Relaxed structures: P21/c Pd7Se2(001) on Im-3m W(110)

3 cells of Pd7Se2(001) on 12 of W(110), with [100] along [1-1-1]; the film is strained by −1.7% and −3.8% in the plane and +4.8% along its normal. The learned potential PET-MAD placed the film on the substrate, for up to three pairs of terminations. DFT then relaxed up to 6 Å on each side of the interface, with the rest of the substrate held and the rest of the film rigid, and the same atoms of each slab alone.

The strained slab of P21/c Pd7Se2(001) alone (63 Pd and 18 Se atoms), relaxed in r2SCAN+rVV10:
81
Lattice="5.4713 0 0 0 15.4751 0 0 0 28" pbc="T T F"
Se 3.092 4.429 7.023
Se 3.093 9.59 7.024
Se 3.075 14.742 7.014
Pd 4.926 0.805 7.279
Pd 4.928 5.987 7.277
Pd 4.925 11.155 7.28
Pd 0.926 3.492 7.963
Pd 0.925 8.654 7.967
Pd 0.917 13.808 7.965
Pd 1.987 0.857 8.472
Pd 1.988 6.018 8.472
Pd 1.989 11.179 8.473
Pd 3.764 2.915 8.765
Pd 3.763 8.081 8.771
Pd 3.757 13.248 8.77
Pd 4.666 0.141 9.794
Pd 4.666 5.29 9.78
Pd 4.668 10.452 9.782
Se 0.484 2.163 10.051
Se 0.481 7.315 10.055
Se 0.48 12.477 10.055
Pd 1.913 4.118 10.569
Pd 1.908 9.274 10.572
Pd 1.907 14.433 10.572
Pd 2.776 1.535 11.124
Pd 2.785 6.691 11.122
Pd 2.783 11.848 11.121
Pd 4.571 3.478 11.71
Pd 4.57 8.639 11.711
Pd 4.57 13.794 11.712
Pd 0.439 0.647 12.334
Pd 0.438 5.809 12.324
Pd 0.437 10.969 12.326
Se 2.858 4.934 12.866
Se 2.858 10.092 12.866
Se 2.858 15.251 12.866
Pd 1.397 3.012 13.255
Pd 1.397 8.17 13.255
Pd 1.397 13.329 13.255
Pd 3.898 1.799 13.737
Pd 3.898 6.958 13.737
Pd 3.898 12.116 13.737
Pd 4.615 4.377 14.564
Pd 4.615 9.536 14.564
Pd 4.615 14.694 14.564
Pd 1.652 0.4 15.063
Pd 1.652 5.559 15.063
Pd 1.652 10.717 15.063
Se 0.203 2.361 15.427
Se 0.203 7.519 15.427
Se 0.203 12.678 15.427
Pd 2.579 3.244 16.031
Pd 2.579 8.402 16.031
Pd 2.579 13.56 16.031
Pd 3.991 1.018 16.653
Pd 3.991 6.176 16.653
Pd 3.991 11.335 16.653
Pd 0.048 3.943 17.194
Pd 0.048 9.101 17.194
Pd 0.048 14.259 17.194
Pd 1.194 1.331 17.657
Pd 1.194 6.49 17.657
Pd 1.194 11.648 17.657
Se 2.789 4.584 18.138
Se 2.789 9.742 18.138
Se 2.789 14.9 18.138
Pd 3.918 2.59 19.09
Pd 3.918 7.748 19.09
Pd 3.918 12.907 19.09
Pd 4.715 0.057 19.557
Pd 1.25 3.37 19.631
Pd 4.715 5.215 19.557
Pd 1.25 8.528 19.631
Pd 4.715 10.373 19.557
Pd 1.25 13.686 19.631
Pd 2.02 0.791 20.216
Pd 2.02 5.949 20.216
Pd 2.02 11.107 20.216
Se 5.416 1.876 20.983
Se 5.416 7.034 20.983
Se 5.416 12.192 20.983

The interface (63 Pd, 18 Se and 72 W atoms), relaxed in r2SCAN+rVV10:
153
Lattice="5.4713 0 0 0 15.4751 0 0 0 40.32" pbc="T T F"
W 0.913 1.292 6.843
W 3.648 1.292 6.843
W 0.001 3.872 6.843
W 2.737 3.872 6.843
W 1.825 6.451 6.843
W 4.56 6.451 6.843
W 0.913 9.03 6.843
W 3.648 9.03 6.843
W 0.001 11.609 6.843
W 2.737 11.609 6.843
W 1.825 14.188 6.843
W 4.56 14.188 6.843
W 0.001 0.001 8.995
W 2.737 0.001 8.995
W 1.825 2.58 8.995
W 4.561 2.58 8.995
W 0.913 5.16 8.995
W 3.649 5.16 8.995
W 0.001 7.739 8.995
W 2.737 7.739 8.995
W 1.825 10.318 8.995
W 4.561 10.318 8.995
W 0.913 12.897 8.995
W 3.649 12.897 8.995
W 0.912 1.29 11.223
W 3.647 1.29 11.223
W 0 3.869 11.223
W 2.736 3.869 11.223
W 1.824 6.448 11.223
W 4.559 6.448 11.223
W 0.912 9.027 11.223
W 3.647 9.027 11.223
W 0 11.606 11.223
W 2.736 11.606 11.223
W 1.824 14.185 11.223
W 4.559 14.185 11.223
W 2.735 0 13.467
W 5.47 0.002 13.46
W 1.825 2.578 13.462
W 4.564 2.575 13.459
W 0.913 5.157 13.451
W 3.647 5.159 13.459
W 0 7.737 13.456
W 2.733 7.741 13.452
W 1.819 10.32 13.454
W 4.553 10.32 13.456
W 0.909 12.9 13.462
W 3.648 12.9 13.457
W 0.92 1.292 15.708
W 3.655 1.295 15.715
W 2.753 3.867 15.686
W 5.464 3.869 15.69
W 1.825 6.459 15.677
W 4.552 6.453 15.696
W 0.891 9.03 15.686
W 3.646 9.023 15.68
W 2.726 11.619 15.684
W 5.457 11.612 15.697
W 1.825 14.196 15.702
W 4.557 14.19 15.7
W 0.96 5.176 17.793
W 1.845 10.315 17.82
W 1.812 2.647 17.884
W 2.676 7.783 17.879
W 4.522 10.289 17.94
W 3.575 12.93 17.885
W 0.053 15.443 17.877
W 2.767 0.015 17.996
W 4.546 2.566 17.971
W 3.65 5.15 17.977
W 5.416 7.725 17.973
W 0.869 12.891 17.965
Pd 1.026 1.306 19.977
Pd 0.154 4.061 19.957
Pd 1.85 6.412 19.992
Pd 1.076 9.161 20.02
Pd 2.818 11.499 20.011
Se 5.431 11.526 19.959
Pd 4.537 14.192 20.038
Se 3.819 1.203 20.135
Se 4.455 6.385 20.103
Pd 2.886 3.598 20.219
Pd 3.771 8.808 20.173
Pd 1.827 14.111 20.171
Pd 0.126 7.539 21.988
Pd 0.232 12.729 22.046
Pd 5.22 2.461 22.063
Se 1.303 4.366 22.284
Pd 2.569 1.451 22.405
Pd 2.734 6.452 22.618
Se 1.333 9.595 22.562
Se 1.204 14.872 22.602
Pd 2.811 11.599 22.674
Pd 3.518 14.186 22.765
Pd 3.608 8.983 23.105
Pd 3.442 3.932 23.376
Pd 5.093 0.625 23.933
Pd 5.394 5.694 23.861
Pd 5.31 10.931 23.935
Pd 1.176 2.845 24.55
Pd 1.282 8.04 24.578
Pd 1.305 13.234 24.582
Se 3.704 7.177 24.94
Se 3.645 12.406 24.996
Se 3.547 2.105 25.066
Pd 2.15 0.151 25.457
Pd 2.15 5.309 25.457
Pd 2.15 10.468 25.457
Pd 4.651 4.097 25.938
Pd 4.651 9.255 25.938
Pd 4.651 14.414 25.938
Pd 5.368 1.516 26.765
Pd 5.368 6.675 26.765
Pd 5.368 11.833 26.765
Pd 2.405 2.698 27.265
Pd 2.405 7.856 27.265
Pd 2.405 13.015 27.265
Se 0.956 4.658 27.628
Se 0.956 9.817 27.628
Se 0.956 14.975 27.628
Pd 3.304 0.211 28.127
Pd 3.304 5.369 28.127
Pd 3.304 10.528 28.127
Pd 4.713 3.146 28.794
Pd 4.713 8.305 28.794
Pd 4.713 13.463 28.794
Pd 1.03 1.235 29.391
Pd 1.03 6.393 29.391
Pd 1.03 11.552 29.391
Pd 1.852 3.817 29.958
Pd 1.852 8.976 29.958
Pd 1.852 14.134 29.958
Se 3.328 1.868 30.43
Se 3.328 7.027 30.43
Se 3.328 12.185 30.43
Pd 4.545 4.991 30.691
Pd 4.545 10.15 30.691
Pd 4.545 15.308 30.691
Pd 0.021 2.615 31.732
Pd 0.021 7.774 31.732
Pd 0.021 12.932 31.732
Pd 1.85 0.589 32.056
Pd 1.85 5.747 32.056
Pd 1.85 10.905 32.056
Pd 2.933 3.208 32.521
Pd 2.933 8.366 32.521
Pd 2.933 13.525 32.521
Pd 4.433 0.436 33.209
Pd 4.433 5.595 33.209
Pd 4.433 10.753 33.209
Se 0.818 4.073 33.499
Se 0.818 9.231 33.499
Se 0.818 14.39 33.499

The strained slab of P21/c Pd7Se2(001) alone (63 Pd and 18 Se atoms), relaxed in r2SCAN+rVV10:
81
Lattice="5.4713 0 0 0 15.4751 0 0 0 28" pbc="T T F"
Se 4.011 1.61 7.065
Se 4.012 6.769 7.064
Se 4.011 11.927 7.066
Pd 1.867 0.49 7.727
Pd 1.867 5.649 7.726
Pd 1.866 10.807 7.728
Pd 2.627 3.047 8.385
Pd 2.627 8.205 8.385
Pd 2.626 13.364 8.386
Pd 4.589 4.907 8.487
Pd 4.589 10.065 8.488
Pd 4.588 15.223 8.489
Pd 5.448 2.253 9.01
Pd 5.448 7.411 9.01
Pd 5.446 12.57 9.012
Se 1.099 4.329 9.8
Se 1.1 9.487 9.801
Se 1.098 14.645 9.801
Pd 2.665 1.016 10.331
Pd 2.666 6.173 10.331
Pd 2.667 11.331 10.331
Pd 3.778 3.588 10.833
Pd 3.778 8.746 10.833
Pd 3.776 13.906 10.834
Pd 5.32 0.676 11.365
Pd 5.321 5.834 11.364
Pd 5.322 10.991 11.364
Pd 1.217 2.983 11.884
Pd 1.218 8.14 11.886
Pd 1.217 13.299 11.886
Se 3.633 1.997 12.602
Se 3.633 7.154 12.602
Se 3.634 12.312 12.602
Pd 2.168 0.138 12.955
Pd 2.168 5.297 12.955
Pd 2.168 10.455 12.955
Pd 4.669 4.084 13.436
Pd 4.669 9.243 13.436
Pd 4.669 14.401 13.436
Pd 5.386 1.504 14.263
Pd 5.386 6.662 14.263
Pd 5.386 11.82 14.263
Pd 2.423 2.685 14.763
Pd 2.423 7.843 14.763
Pd 2.423 13.002 14.763
Se 0.974 4.646 15.126
Se 0.974 9.804 15.126
Se 0.974 14.962 15.126
Pd 3.322 0.198 15.625
Pd 3.322 5.356 15.625
Pd 3.322 10.515 15.625
Pd 4.731 3.134 16.292
Pd 4.731 8.292 16.292
Pd 4.731 13.45 16.292
Pd 1.048 1.222 16.889
Pd 1.048 6.381 16.889
Pd 1.048 11.539 16.889
Pd 1.87 3.804 17.456
Pd 1.87 8.963 17.456
Pd 1.87 14.121 17.456
Se 3.346 1.855 17.928
Se 3.346 7.014 17.928
Se 3.346 12.172 17.928
Pd 4.564 4.979 18.189
Pd 4.564 10.137 18.189
Pd 4.564 15.295 18.189
Pd 0.039 2.603 19.23
Pd 0.039 7.761 19.23
Pd 0.039 12.919 19.23
Pd 1.868 0.576 19.554
Pd 1.868 5.734 19.554
Pd 1.868 10.892 19.554
Pd 2.951 3.195 20.019
Pd 2.951 8.354 20.019
Pd 2.951 13.512 20.019
Pd 4.451 0.423 20.707
Pd 4.451 5.582 20.707
Pd 4.451 10.74 20.707
Se 0.836 4.06 20.997
Se 0.836 9.219 20.997
Se 0.836 14.377 20.997
